Relaxed structures from a DFT study of rock-salt MgO with 2 Be for Mg in 16 formula units; one quasi-random cell, (111) film clamped to the lattice of NbN

They can include metastable forms, forms that only their symmetry keeps from distorting, and reference structures, such as a clean host or a free molecule. Many lattices were held, and may come from another functional. Learned potentials proposed many of the starting structures, and made any amorphous part.

A crystal, started in the rock salt structure (2 Be, 14 Mg and 16 O atoms), loosely relaxed in PBEsol while clamped as a (111) film:
32
Lattice="4.185 4.0025 4.1764 4.3175 4.2791 -4.4558 -4.3278 4.5172 -4.3405" pbc="T T T"
Mg -0.095 6.655 -6.593
O 2.123 6.646 -6.54
Be 2.548 8.135 -6.146
O 2.102 8.519 -4.636
Mg 2.037 10.689 -4.602
O 4.201 10.709 -4.552
O -2.144 4.548 -4.381
Mg 2.093 6.381 -4.352
O 4.148 6.377 -4.427
Mg 4.341 8.472 -4.42
Mg 4.335 4.313 -4.34
O -0.243 6.427 -4.286
Be -1.8 5.994 -3.822
O 1.998 10.635 -2.547
O -2.2 6.528 -2.361
O 4.204 8.487 -2.358
Mg 4.253 6.273 -2.34
O 2.006 6.419 -2.277
Mg 2.046 8.578 -2.311
Mg 2.094 4.208 -2.176
O 4.121 4.201 -2.234
Mg -0.064 6.474 -2.153
Mg 0.125 2.111 -2.077
O -0.211 4.223 -2.099
O 6.27 8.325 -0.262
O 4.204 6.273 -0.194
Mg 4.2 8.319 -0.243
Mg 4.117 4.136 -0.139
O 2.043 4.362 -0.065
Mg 2.044 6.401 -0.09
Mg 2.067 4.115 2.018
O 4.216 4.075 2.032

A crystal, started in the rock salt structure (2 Be, 14 Mg and 16 O atoms), relaxed in PBEsol while clamped as a (111) film:
32
Lattice="4.2018 4.0901 4.0773 4.3231 4.3083 -4.4888 -4.3334 4.488 -4.3075" pbc="T T T"
O 1.994 6.782 -6.585
O 0.069 8.721 -6.596
Be 1.616 8.3 -6.206
O 1.978 8.641 -4.687
O 4.181 6.499 -4.553
Mg 2.153 6.483 -4.468
Mg 0.064 4.371 -4.374
O -2.147 4.588 -4.412
O -0.251 6.489 -4.349
Be -1.793 6.036 -3.873
O 2.068 10.769 -2.676
Mg 4.076 10.658 -2.566
Mg 4.279 6.473 -2.47
O 4.237 8.596 -2.513
O 2.107 6.537 -2.391
Mg 2.059 8.688 -2.436
O 0.128 4.35 -2.269
Mg 2.161 4.297 -2.261
Mg 0.002 6.468 -2.257
Mg 0.143 2.278 -2.155
Mg 6.401 6.324 -0.419
O 6.382 8.491 -0.437
O 4.232 6.411 -0.32
Mg 0.022 4.291 -0.191
O 2.104 4.492 -0.152
O -0.107 6.508 -0.22
Mg 2.07 6.537 -0.187
Mg 4.117 4.255 -0.133
Mg 0.041 0.099 -0.034
O 2.135 2.097 1.888
Mg 2.074 4.213 1.9
O 4.238 4.233 1.922

A crystal, started in the rock salt structure (2 Be, 14 Mg and 16 O atoms), relaxed in r2SCAN+rVV10 while clamped as a (111) film:
32
Lattice="4.1806 4.0544 4.0363 4.3329 4.3131 -4.5337 -4.3421 4.5307 -4.3101" pbc="T T T"
O 1.973 6.814 -6.624
O 0.053 8.754 -6.635
Be 1.581 8.309 -6.228
O 1.957 8.66 -4.731
O 4.173 6.512 -4.613
Mg 2.153 6.496 -4.514
O -2.154 4.618 -4.435
O -0.257 6.503 -4.367
Be -1.79 6.046 -3.88
O 2.05 10.781 -2.751
Mg 4.05 10.653 -2.657
O 4.223 8.596 -2.584
Mg 4.268 6.48 -2.529
Mg 2.04 8.697 -2.494
O 2.099 6.544 -2.439
Mg 2.166 4.306 -2.297
O 0.138 4.356 -2.295
Mg 0 6.478 -2.289
Mg 0.169 2.289 -2.166
Mg 6.394 6.303 -0.49
O 6.369 8.469 -0.517
O 4.221 6.402 -0.379
Mg 4.255 8.448 -0.364
O -0.131 6.513 -0.26
Mg 4.1 4.244 -0.17
Mg 0.013 4.297 -0.22
O 2.092 4.497 -0.182
Mg 2.053 6.541 -0.223
Mg 0.041 0.104 -0.043
O 2.125 2.085 1.861
Mg 2.058 4.193 1.864
O 4.226 4.216 1.878

A crystal, started in the rock salt structure (2 Be, 14 Mg and 16 O atoms), relaxed in LDA while clamped as a (111) film:
32
Lattice="4.1382 4.0275 4.0137 4.2833 4.2713 -4.4809 -4.2943 4.48 -4.2703" pbc="T T T"
O 1.973 6.739 -6.557
O 0.064 8.669 -6.569
Be 1.597 8.246 -6.183
O 1.951 8.577 -4.674
O 4.134 6.445 -4.552
Mg 2.121 6.434 -4.46
O -2.128 4.567 -4.387
O -0.251 6.451 -4.333
Be -1.783 6.007 -3.859
O 2.024 10.682 -2.696
Mg 4.014 10.563 -2.598
Mg 4.225 6.413 -2.486
O 4.179 8.517 -2.534
Mg 2.02 8.616 -2.455
O 2.074 6.48 -2.4
O 0.117 4.319 -2.268
Mg 2.136 4.265 -2.266
Mg -0.012 6.42 -2.257
Mg 0.145 2.263 -2.143
Mg 6.323 6.252 -0.461
O 6.299 8.396 -0.483
O 4.176 6.34 -0.356
Mg 4.2 8.376 -0.34
Mg 4.065 4.202 -0.162
Mg 0.003 4.258 -0.205
O 2.068 4.448 -0.173
O -0.126 6.453 -0.238
Mg 2.031 6.477 -0.213
Mg 0.042 0.098 -0.034
O 2.104 2.067 1.856
Mg 2.037 4.165 1.861
O 4.18 4.175 1.877
